Relaxed structures from a DFT study of Ga on Ru's site at the basal ⟨a⟩ edge dislocation in Ru (P63/mmc)

They can include metastable forms and reference structures, such as a clean host or a free molecule. Learned potentials proposed many of the starting structures, and made any amorphous part.

The defect in the dipole's cell (GaRu743), relaxed in PBEsol with the first 502 atoms held:
744
Lattice="41.8698 0 0 0.0729 25.5336 2.3305 0 0 9.3219" pbc="T T T"
Ru 9.901 5.577 0.554
Ru 4.471 1.298 0.74
Ru 15.733 1.311 0.733
Ru 7.262 1.406 0.698
Ru 10.095 1.443 0.69
Ru 12.938 1.419 0.696
Ru 4.173 5.471 0.749
Ru 16.022 5.474 0.738
Ru 7.103 5.578 0.681
Ru 13.245 5.621 0.669
Ru 35.215 0.752 0.82
Ru 37.989 0.869 0.803
Ru 40.768 1.008 0.784
Ru 1.676 1.15 0.764
Ru 18.534 1.159 0.763
Ru 29.698 4.915 0.788
Ru 32.416 4.92 0.789
Ru 26.981 4.971 0.786
Ru 35.134 4.976 0.785
Ru 24.264 5.072 0.781
Ru 37.849 5.077 0.781
Ru 21.541 5.201 0.775
Ru 40.57 5.202 0.775
Ru 1.43 5.335 0.768
Ru 18.815 5.339 0.767
Ru 8.628 3.496 1.405
Ru 11.547 3.532 1.365
Ru 0.19 3.17 1.537
Ru 20.036 3.173 1.536
Ru 2.963 3.311 1.514
Ru 17.249 3.324 1.504
Ru 5.788 3.47 1.456
Ru 14.428 3.473 1.461
Ru 31.063 7.032 1.546
Ru 25.691 7.139 1.548
Ru 28.376 7.061 1.546
Ru 33.751 7.065 1.547
Ru 36.436 7.144 1.549
Ru 36.339 11.405 1.531
Ru 38.963 11.541 1.546
Ru 38.817 15.85 1.534
Ru 31.051 2.791 1.58
Ru 33.801 2.825 1.576
Ru 25.554 2.906 1.566
Ru 36.548 2.911 1.566
Ru 22.799 3.031 1.552
Ru 39.3 3.033 1.553
Ru 23.013 7.254 1.551
Ru 39.115 7.257 1.551
Ru 20.35 7.39 1.56
Ru 41.782 7.389 1.557
Ru 2.553 7.53 1.575
Ru 17.712 7.539 1.58
Ru 5.15 7.698 1.622
Ru 15.136 7.723 1.636
Ru 41.578 11.687 1.561
Ru 2.316 11.837 1.58
Ru 17.971 11.848 1.583
Ru 4.92 11.984 1.602
Ru 15.368 11.998 1.605
Ru 7.533 12.089 1.621
Ru 10.146 12.115 1.636
Ru 12.755 12.094 1.623
Ru 41.43 16 1.55
Ru 2.19 16.139 1.56
Ru 4.835 16.262 1.568
Ru 7.493 16.35 1.574
Ru 15.468 16.273 1.569
Ru 10.153 16.38 1.577
Ru 12.812 16.356 1.575
Ru 7.663 7.888 1.708
Ru 12.62 7.874 1.74
Ru 10.159 7.818 1.769
Ru 11.422 5.6 2.842
Ru 8.68 5.588 2.918
Ru 8.665 1.425 3.028
Ru 11.523 1.447 3.008
Ru 14.332 1.374 3.049
Ru 5.598 5.536 3.048
Ru 36.601 0.806 3.144
Ru 39.378 0.937 3.123
Ru 0.287 1.079 3.105
Ru 19.927 1.083 3.104
Ru 3.072 1.224 3.084
Ru 17.135 1.235 3.081
Ru 5.876 1.366 3.051
Ru 28.34 4.937 3.118
Ru 31.057 4.91 3.119
Ru 33.775 4.941 3.117
Ru 25.622 5.018 3.114
Ru 36.492 5.023 3.114
Ru 22.904 5.135 3.109
Ru 39.209 5.138 3.109
Ru 0.062 5.268 3.103
Ru 20.179 5.269 3.102
Ru 2.804 5.402 3.094
Ru 17.424 5.408 3.087
Ru 14.637 5.551 3.055
Ru 33.728 9.185 3.083
Ru 36.386 9.271 3.089
Ru 39.031 9.393 3.096
Ru 20.483 9.535 3.108
Ru 41.662 9.532 3.106
Ru 2.405 9.682 3.123
Ru 17.877 9.694 3.126
Ru 38.906 13.695 3.076
Ru 41.514 13.845 3.095
Ru 2.259 13.991 3.11
Ru 4.883 14.128 3.126
Ru 15.413 14.139 3.127
Ru 7.516 14.218 3.138
Ru 12.781 14.225 3.141
Ru 10.149 14.255 3.145
Ru 38.666 18.003 3.083
Ru 41.309 18.143 3.099
Ru 2.106 18.274 3.105
Ru 4.784 18.389 3.108
Ru 15.529 18.399 3.109
Ru 7.47 18.469 3.11
Ru 10.157 18.503 3.111
Ru 12.845 18.476 3.11
Ru 38.25 22.219 3.148
Ru 41.029 22.362 3.119
Ru 1.918 22.499 3.104
Ru 4.67 22.621 3.091
Ru 15.664 22.633 3.09
Ru 7.418 22.709 3.08
Ru 10.166 22.745 3.076
Ru 12.916 22.717 3.08
Ru 33.83 0.711 3.159
Ru 4.992 9.849 3.151
Ru 15.295 9.866 3.158
Ru 7.577 9.971 3.202
Ru 10.145 9.992 3.228
Ru 12.716 9.982 3.209
Ru 10.095 3.496 3.707
Ru 12.965 3.523 3.729
Ru 4.374 3.387 3.818
Ru 15.847 3.402 3.819
Ru 7.219 3.535 3.766
Ru 6.004 24.78 3.836
Ru 14.339 24.794 3.835
Ru 8.776 24.852 3.818
Ru 11.563 24.857 3.816
Ru 29.679 2.797 3.911
Ru 32.426 2.8 3.909
Ru 35.174 2.863 3.902
Ru 24.178 2.965 3.89
Ru 37.924 2.969 3.89
Ru 21.42 3.101 3.875
Ru 40.679 3.101 3.876
Ru 1.574 3.241 3.858
Ru 18.645 3.248 3.851
Ru 29.719 7.038 3.877
Ru 32.407 7.041 3.877
Ru 27.032 7.095 3.877
Ru 35.094 7.098 3.878
Ru 24.351 7.192 3.88
Ru 37.776 7.198 3.88
Ru 21.679 7.32 3.885
Ru 40.451 7.322 3.884
Ru 1.236 7.458 3.894
Ru 19.028 7.463 3.896
Ru 3.858 7.61 3.922
Ru 16.419 7.627 3.931
Ru 37.652 11.47 3.869
Ru 40.271 11.614 3.884
Ru 1.012 11.762 3.901
Ru 3.618 11.914 3.922
Ru 16.671 11.926 3.925
Ru 6.225 12.043 3.942
Ru 14.065 12.057 3.946
Ru 40.121 15.926 3.873
Ru 0.873 16.07 3.886
Ru 3.511 16.205 3.895
Ru 16.792 16.215 3.895
Ru 6.163 16.311 3.901
Ru 14.141 16.321 3.902
Ru 8.823 16.374 3.906
Ru 11.482 16.376 3.906
Ru 39.795 20.197 3.889
Ru 0.649 20.329 3.881
Ru 3.369 20.455 3.876
Ru 16.955 20.466 3.876
Ru 6.086 20.557 3.871
Ru 8.803 20.618 3.868
Ru 11.521 20.618 3.868
Ru 14.239 20.567 3.871
Ru 36.747 24.236 3.919
Ru 39.541 24.381 3.892
Ru 0.451 24.524 3.873
Ru 3.228 24.663 3.855
Ru 17.116 24.674 3.852
Ru 6.408 7.809 3.983
Ru 13.884 7.835 4.021
Ru 8.841 12.116 3.961
Ru 11.449 12.112 3.962
Ru 8.9 7.882 4.086
Ru 11.399 7.853 4.086
Ru 10.269 5.571 5.209
Ru 13.051 5.58 5.301
Ru 40.768 1.008 5.445
Ru 1.677 1.151 5.426
Ru 18.533 1.158 5.423
Ru 4.471 1.296 5.399
Ru 15.732 1.314 5.398
Ru 7.263 1.408 5.362
Ru 10.099 1.441 5.35
Ru 12.938 1.415 5.354
Ru 29.699 4.918 5.45
Ru 32.417 4.917 5.449
Ru 26.981 4.971 5.446
Ru 35.133 4.976 5.447
Ru 24.264 5.072 5.442
Ru 37.85 5.078 5.442
Ru 21.542 5.2 5.436
Ru 40.57 5.203 5.437
Ru 1.424 5.335 5.429
Ru 18.805 5.34 5.428
Ru 4.2 5.466 5.408
Ru 16.055 5.485 5.403
Ru 6.974 5.611 5.356
Ru 35.058 9.222 5.416
Ru 37.711 9.328 5.423
Ru 40.349 9.462 5.431
Ru 1.101 9.605 5.444
Ru 19.177 9.613 5.447
Ru 37.604 13.618 5.395
Ru 40.21 13.77 5.416
Ru 0.951 13.918 5.433
Ru 3.57 14.062 5.449
Ru 39.986 18.074 5.423
Ru 0.77 18.21 5.434
Ru 3.444 18.335 5.437
Ru 6.126 18.435 5.439
Ru 14.188 18.442 5.44
Ru 8.813 18.493 5.441
Ru 11.502 18.498 5.441
Ru 0.54 22.431 5.442
Ru 3.295 22.563 5.428
Ru 17.041 22.574 5.428
Ru 6.044 22.671 5.416
Ru 8.793 22.734 5.408
Ru 11.54 22.739 5.406
Ru 14.29 22.681 5.415
Ru 35.215 0.753 5.481
Ru 37.99 0.869 5.463
Ru 3.703 9.761 5.466
Ru 16.585 9.782 5.469
Ru 6.28 9.925 5.505
Ru 14.003 9.938 5.516
Ru 16.725 14.076 5.45
Ru 6.198 14.183 5.463
Ru 8.833 14.246 5.474
Ru 14.098 14.19 5.466
Ru 11.465 14.251 5.474
Ru 39.644 22.291 5.46
Ru 8.864 9.995 5.552
Ru 11.425 9.997 5.553
Ru 8.654 3.524 6.037
Ru 5.778 3.46 6.131
Ru 11.563 3.492 6.06
Ru 14.411 3.491 6.104
Ru 10.173 24.868 6.145
Ru 31.052 2.791 6.241
Ru 33.8 2.825 6.238
Ru 25.555 2.905 6.227
Ru 36.549 2.911 6.227
Ru 22.8 3.03 6.213
Ru 39.301 3.033 6.214
Ru 0.189 3.17 6.199
Ru 20.034 3.174 6.195
Ru 2.968 3.313 6.171
Ru 17.253 3.323 6.17
Ru 31.063 7.032 6.207
Ru 25.691 7.139 6.209
Ru 28.375 7.061 6.207
Ru 33.75 7.065 6.208
Ru 36.436 7.144 6.209
Ru 23.013 7.254 6.212
Ru 39.115 7.258 6.212
Ru 20.35 7.39 6.219
Ru 41.782 7.389 6.219
Ru 2.556 7.528 6.234
Ru 17.717 7.541 6.242
Ru 36.338 11.404 6.192
Ru 38.963 11.541 6.207
Ru 41.578 11.687 6.222
Ru 2.316 11.837 6.241
Ru 17.971 11.849 6.244
Ru 38.818 15.85 6.194
Ru 41.43 15.999 6.211
Ru 2.19 16.139 6.221
Ru 4.835 16.262 6.229
Ru 7.493 16.349 6.235
Ru 15.468 16.273 6.23
Ru 10.152 16.38 6.238
Ru 12.812 16.356 6.235
Ru 38.414 20.13 6.224
Ru 41.158 20.264 6.215
Ru 2.01 20.394 6.209
Ru 4.727 20.509 6.204
Ru 15.597 20.52 6.204
Ru 7.445 20.594 6.2
Ru 10.162 20.626 6.198
Ru 12.879 20.6 6.2
Ru 38.146 24.308 6.234
Ru 40.931 24.453 6.213
Ru 1.84 24.595 6.194
Ru 18.507 24.604 6.193
Ru 4.617 24.726 6.174
Ru 15.727 24.736 6.174
Ru 7.388 24.823 6.159
Ru 12.949 24.831 6.153
Ru 5.148 7.696 6.282
Ru 15.139 7.734 6.302
Ru 4.92 11.984 6.263
Ru 15.369 11.998 6.266
Ru 7.533 12.088 6.28
Ru 10.145 12.115 6.297
Ru 12.755 12.094 6.286
Ru 10.139 7.82 6.431
Ru 7.669 7.877 6.381
Ru 12.633 7.89 6.387
Ru 8.727 5.606 7.514
Ru 11.46 5.591 7.553
Ru 3.073 1.223 7.745
Ru 17.135 1.237 7.741
Ru 5.872 1.363 7.715
Ru 8.673 1.441 7.674
Ru 11.529 1.432 7.689
Ru 14.325 1.382 7.705
Ru 5.578 5.539 7.727
Ru 14.614 5.551 7.693
Ru 33.728 9.184 7.744
Ru 38.906 13.695 7.737
Ru 38.669 18.001 7.742
Ru 7.418 22.709 7.742
Ru 10.167 22.744 7.737
Ru 12.915 22.716 7.74
Ru 33.826 0.711 7.824
Ru 36.601 0.808 7.803
Ru 39.378 0.937 7.785
Ru 0.286 1.079 7.766
Ru 19.926 1.083 7.765
Ru 28.34 4.937 7.779
Ru 31.057 4.91 7.78
Ru 33.775 4.941 7.779
Ru 25.622 5.018 7.775
Ru 36.492 5.023 7.775
Ru 22.904 5.135 7.77
Ru 39.209 5.138 7.77
Ru 0.06 5.268 7.764
Ru 20.178 5.269 7.763
Ru 2.807 5.401 7.752
Ru 17.427 5.41 7.752
Ru 36.386 9.271 7.75
Ru 39.031 9.393 7.757
Ru 20.483 9.535 7.768
Ru 41.662 9.532 7.768
Ru 2.405 9.682 7.783
Ru 17.878 9.694 7.788
Ru 4.992 9.846 7.812
Ru 15.296 9.871 7.82
Ru 41.515 13.844 7.756
Ru 2.259 13.991 7.771
Ru 4.883 14.127 7.786
Ru 15.413 14.14 7.789
Ru 7.516 14.219 7.8
Ru 12.781 14.225 7.801
Ru 10.149 14.255 7.806
Ru 41.309 18.143 7.761
Ru 2.105 18.275 7.767
Ru 4.785 18.389 7.769
Ru 15.53 18.399 7.77
Ru 7.469 18.47 7.771
Ru 10.158 18.503 7.772
Ru 12.845 18.476 7.771
Ru 38.255 22.221 7.804
Ru 41.028 22.362 7.781
Ru 1.919 22.499 7.765
Ru 4.671 22.622 7.751
Ru 15.664 22.633 7.752
Ru 7.572 9.978 7.861
Ru 10.147 9.992 7.889
Ru 12.711 9.979 7.872
Ru 7.233 3.523 8.403
Ru 10.09 3.501 8.373
Ru 12.978 3.547 8.415
Ru 21.419 3.101 8.536
Ru 40.678 3.101 8.538
Ru 1.576 3.241 8.517
Ru 18.647 3.249 8.515
Ru 4.365 3.387 8.488
Ru 15.836 3.402 8.469
Ru 29.719 7.039 8.538
Ru 32.407 7.04 8.538
Ru 27.032 7.094 8.539
Ru 35.094 7.1 8.539
Ru 24.351 7.193 8.541
Ru 37.776 7.197 8.541
Ru 21.679 7.32 8.545
Ru 40.451 7.322 8.545
Ru 37.652 11.469 8.53
Ru 40.271 11.614 8.545
Ru 40.12 15.926 8.534
Ru 0.873 16.071 8.547
Ru 39.789 20.197 8.549
Ru 0.649 20.33 8.542
Ru 3.37 20.455 8.537
Ru 16.956 20.466 8.537
Ru 6.086 20.557 8.532
Ru 8.803 20.615 8.529
Ru 11.521 20.622 8.529
Ru 14.238 20.566 8.532
Ru 0.45 24.524 8.534
Ru 3.229 24.663 8.515
Ru 17.116 24.675 8.513
Ru 6.003 24.781 8.498
Ru 8.778 24.85 8.479
Ru 14.338 24.793 8.495
Ru 11.565 24.858 8.479
Ru 29.678 2.797 8.571
Ru 32.425 2.8 8.572
Ru 35.175 2.863 8.563
Ru 24.178 2.964 8.551
Ru 37.923 2.969 8.551
Ru 1.237 7.458 8.554
Ru 19.03 7.463 8.559
Ru 3.858 7.607 8.583
Ru 16.42 7.631 8.595
Ru 1.012 11.762 8.562
Ru 3.618 11.912 8.583
Ru 16.671 11.928 8.587
Ru 6.224 12.047 8.604
Ru 8.841 12.112 8.62
Ru 11.449 12.118 8.625
Ru 14.064 12.053 8.607
Ru 3.511 16.204 8.556
Ru 16.792 16.216 8.557
Ru 6.163 16.312 8.562
Ru 14.141 16.32 8.564
Ru 8.823 16.373 8.567
Ru 11.483 16.377 8.567
Ru 36.747 24.234 8.578
Ru 39.541 24.382 8.554
Ru 6.411 7.811 8.66
Ru 13.888 7.837 8.66
Ru 8.905 7.877 8.739
Ru 11.405 7.865 8.753
Ru 35.058 9.221 10.077
Ru 37.71 9.328 10.084
Ru 40.349 9.461 10.092
Ru 1.102 9.605 10.105
Ru 19.177 9.613 10.107
Ru 3.701 9.763 10.126
Ru 16.581 9.779 10.133
Ru 37.604 13.62 10.057
Ru 40.21 13.77 10.077
Ru 0.951 13.918 10.094
Ru 3.57 14.063 10.11
Ru 16.725 14.075 10.112
Ru 6.198 14.181 10.124
Ru 8.833 14.248 10.134
Ru 11.465 14.249 10.136
Ru 14.098 14.192 10.126
Ru 39.985 18.074 10.086
Ru 0.77 18.21 10.094
Ru 3.444 18.335 10.098
Ru 6.126 18.434 10.101
Ru 14.188 18.444 10.101
Ru 8.813 18.495 10.102
Ru 11.502 18.497 10.102
Ru 39.642 22.291 10.123
Ru 0.54 22.431 10.102
Ru 3.295 22.563 10.089
Ru 17.041 22.575 10.089
Ru 6.044 22.671 10.077
Ru 8.793 22.735 10.068
Ru 11.541 22.739 10.069
Ru 14.289 22.68 10.076
Ru 6.283 9.923 10.167
Ru 14.004 9.938 10.177
Ru 8.863 10.001 10.21
Ru 11.424 9.991 10.218
Ru 4.617 24.724 10.837
Ru 15.725 24.739 10.833
Ru 7.392 24.823 10.816
Ru 12.953 24.833 10.817
Ru 10.167 24.869 10.807
Ru 38.411 20.131 10.888
Ru 41.159 20.264 10.876
Ru 2.01 20.394 10.87
Ru 4.728 20.509 10.865
Ru 15.597 20.52 10.865
Ru 7.445 20.593 10.861
Ru 10.162 20.626 10.859
Ru 12.88 20.6 10.861
Ru 38.145 24.309 10.896
Ru 40.932 24.453 10.874
Ru 1.84 24.595 10.855
Ru 18.506 24.604 10.854
Ru 26.882 0.745 0.823
Ru 29.654 0.679 0.839
Ru 32.442 0.687 0.838
Ru 24.103 0.863 0.804
Ru 21.321 1.008 0.785
Ru 28.498 15.526 1.442
Ru 31.058 15.55 1.419
Ru 28.439 11.304 1.514
Ru 31.072 11.28 1.51
Ru 33.705 11.316 1.517
Ru 25.806 11.393 1.528
Ru 23.184 11.531 1.545
Ru 25.925 15.63 1.508
Ru 33.641 15.559 1.454
Ru 36.224 15.688 1.503
Ru 23.346 15.84 1.531
Ru 28.304 2.82 1.578
Ru 20.575 11.69 1.563
Ru 20.739 16.006 1.551
Ru 18.113 16.15 1.561
Ru 28.559 17.663 2.928
Ru 31.062 17.711 2.865
Ru 33.542 17.658 2.94
Ru 28.464 13.434 3.03
Ru 31.073 13.422 3.015
Ru 33.685 13.448 3.035
Ru 36.066 17.838 3.031
Ru 25.492 0.801 3.144
Ru 22.713 0.934 3.126
Ru 28.408 9.178 3.082
Ru 31.069 9.154 3.079
Ru 25.753 9.258 3.088
Ru 23.108 9.386 3.096
Ru 25.849 13.519 3.058
Ru 36.3 13.55 3.053
Ru 23.248 13.688 3.073
Ru 20.645 13.847 3.095
Ru 18.035 14.001 3.112
Ru 26.047 17.791 3.075
Ru 23.498 17.993 3.077
Ru 20.871 18.148 3.104
Ru 18.21 18.285 3.107
Ru 23.97 22.214 3.15
Ru 21.19 22.363 3.125
Ru 18.42 22.508 3.106
Ru 28.272 0.706 3.165
Ru 31.047 0.67 3.172
Ru 26.816 22.047 3.218
Ru 35.441 22.076 3.187
Ru 29.67 22.048 3.262
Ru 32.568 22.009 3.275
Ru 29.757 11.282 3.842
Ru 32.387 11.29 3.842
Ru 27.122 11.351 3.85
Ru 29.789 15.544 3.754
Ru 32.35 15.542 3.761
Ru 27.214 15.595 3.796
Ru 34.937 15.61 3.81
Ru 26.929 2.858 3.903
Ru 35.022 11.351 3.854
Ru 24.493 11.456 3.87
Ru 21.879 11.611 3.885
Ru 19.272 11.769 3.904
Ru 24.63 15.75 3.853
Ru 37.516 15.772 3.85
Ru 22.042 15.924 3.876
Ru 19.427 16.078 3.888
Ru 25.17 20.059 3.919
Ru 37.018 20.065 3.909
Ru 22.42 20.198 3.894
Ru 19.68 20.339 3.884
Ru 25.49 24.225 3.922
Ru 22.688 24.378 3.897
Ru 19.901 24.529 3.873
Ru 34.235 19.928 3.963
Ru 28.185 19.966 4.027
Ru 28.284 24.119 3.966
Ru 31.126 24.099 3.967
Ru 33.955 24.126 3.955
Ru 30.98 19.964 4.1
Ru 29.797 17.683 5.219
Ru 32.309 17.653 5.225
Ru 29.77 13.425 5.349
Ru 27.329 17.696 5.293
Ru 34.805 17.727 5.327
Ru 21.32 1.008 5.446
Ru 27.08 9.215 5.414
Ru 29.738 9.161 5.41
Ru 32.398 9.162 5.411
Ru 24.429 9.322 5.422
Ru 21.794 9.459 5.432
Ru 32.378 13.42 5.354
Ru 27.154 13.48 5.37
Ru 34.995 13.492 5.375
Ru 24.548 13.608 5.395
Ru 21.948 13.768 5.417
Ru 19.34 13.925 5.435
Ru 24.814 17.907 5.379
Ru 37.36 17.922 5.395
Ru 22.195 18.075 5.427
Ru 19.544 18.219 5.435
Ru 16.87 18.346 5.439
Ru 19.802 22.438 5.444
Ru 26.881 0.745 5.484
Ru 29.657 0.68 5.502
Ru 32.442 0.684 5.5
Ru 24.105 0.864 5.467
Ru 25.38 22.136 5.504
Ru 36.846 22.145 5.499
Ru 22.579 22.288 5.472
Ru 28.262 22.016 5.593
Ru 31.136 22.043 5.603
Ru 34.006 22.002 5.552
Ru 28.503 15.55 6.105
Ru 31.071 15.543 6.085
Ru 33.64 15.564 6.11
Ru 28.304 2.821 6.238
Ru 28.441 11.309 6.172
Ru 31.071 11.282 6.17
Ru 33.705 11.317 6.178
Ru 25.807 11.394 6.189
Ru 23.185 11.535 6.207
Ru 20.575 11.691 6.224
Ru 25.924 15.661 6.16
Ru 36.227 15.685 6.165
Ru 23.345 15.842 6.199
Ru 20.738 16.004 6.212
Ru 18.112 16.15 6.223
Ru 23.807 20.127 6.238
Ru 21.044 20.269 6.219
Ru 18.318 20.404 6.21
Ru 24.087 24.301 6.241
Ru 21.294 24.454 6.215
Ru 26.587 19.987 6.267
Ru 35.625 19.995 6.268
Ru 29.703 24.091 6.31
Ru 32.556 24.111 6.29
Ru 26.89 24.165 6.271
Ru 35.345 24.168 6.267
Ru 32.56 19.95 6.392
Ru 29.847 19.936 6.47
Ru 28.617 17.686 7.518
Ru 33.557 17.648 7.604
Ru 31.065 17.715 7.55
Ru 28.409 9.177 7.743
Ru 31.067 9.157 7.74
Ru 25.752 9.262 7.749
Ru 28.467 13.43 7.69
Ru 31.071 13.425 7.681
Ru 33.687 13.446 7.694
Ru 25.852 13.537 7.711
Ru 36.3 13.55 7.715
Ru 23.252 13.69 7.738
Ru 26.086 17.809 7.67
Ru 36.068 17.834 7.698
Ru 28.268 0.702 7.824
Ru 31.052 0.67 7.833
Ru 25.495 0.8 7.808
Ru 22.713 0.934 7.786
Ru 23.11 9.388 7.758
Ru 20.646 13.849 7.757
Ru 18.035 14.002 7.773
Ru 23.515 17.998 7.756
Ru 20.875 18.148 7.761
Ru 18.21 18.284 7.769
Ru 23.983 22.206 7.823
Ru 21.187 22.364 7.784
Ru 18.422 22.507 7.767
Ru 32.591 22.039 7.911
Ru 26.797 22.069 7.855
Ru 35.431 22.063 7.86
Ru 29.676 22 7.951
Ru 32.355 15.532 8.425
Ru 29.785 15.555 8.415
Ru 27.123 11.344 8.51
Ru 29.756 11.296 8.499
Ru 32.387 11.289 8.503
Ru 35.022 11.353 8.514
Ru 24.496 11.469 8.528
Ru 21.88 11.612 8.546
Ru 27.222 15.576 8.464
Ru 34.933 15.612 8.472
Ru 24.646 15.758 8.512
Ru 37.519 15.77 8.513
Ru 22.048 15.924 8.534
Ru 19.43 16.078 8.55
Ru 19.683 20.337 8.545
Ru 19.901 24.529 8.534
Ru 26.93 2.859 8.564
Ru 19.272 11.769 8.564
Ru 28.017 19.938 8.629
Ru 34.113 19.959 8.634
Ru 25.219 20.053 8.59
Ru 37.045 20.061 8.569
Ru 22.412 20.2 8.554
Ru 28.286 24.122 8.622
Ru 31.125 24.09 8.63
Ru 33.957 24.13 8.618
Ru 25.489 24.222 8.589
Ru 22.689 24.376 8.556
Ru 31.302 19.963 8.753
Ru 29.804 17.691 9.869
Ru 32.288 17.652 9.89
Ga 27.315 17.758 9.949
Ru 29.77 13.41 10.012
Ru 32.377 13.424 10.017
Ru 27.155 13.485 10.032
Ru 34.996 13.488 10.035
Ru 34.8 17.729 9.982
Ru 27.079 9.228 10.074
Ru 29.738 9.158 10.07
Ru 32.398 9.163 10.072
Ru 24.428 9.319 10.082
Ru 21.793 9.459 10.093
Ru 24.545 13.601 10.055
Ru 21.947 13.767 10.076
Ru 19.341 13.927 10.096
Ru 24.814 17.902 10.056
Ru 37.36 17.924 10.055
Ru 22.211 18.076 10.081
Ru 19.545 18.218 10.097
Ru 16.87 18.346 10.1
Ru 22.576 22.288 10.127
Ru 19.804 22.437 10.107
Ru 28.252 21.995 10.226
Ru 33.99 22.016 10.232
Ru 25.397 22.132 10.178
Ru 36.853 22.145 10.153
Ru 31.14 22.03 10.27
Ru 35.629 19.998 10.913
Ru 23.804 20.128 10.892
Ru 21.048 20.266 10.88
Ru 18.318 20.404 10.871
Ru 26.899 24.158 10.936
Ru 35.348 24.172 10.925
Ru 24.087 24.299 10.899
Ru 21.295 24.455 10.876
Ru 26.661 19.994 10.972
Ru 29.697 24.102 10.952
Ru 32.548 24.097 10.965
Ru 29.746 19.947 11.088
Ru 32.555 19.93 11.101
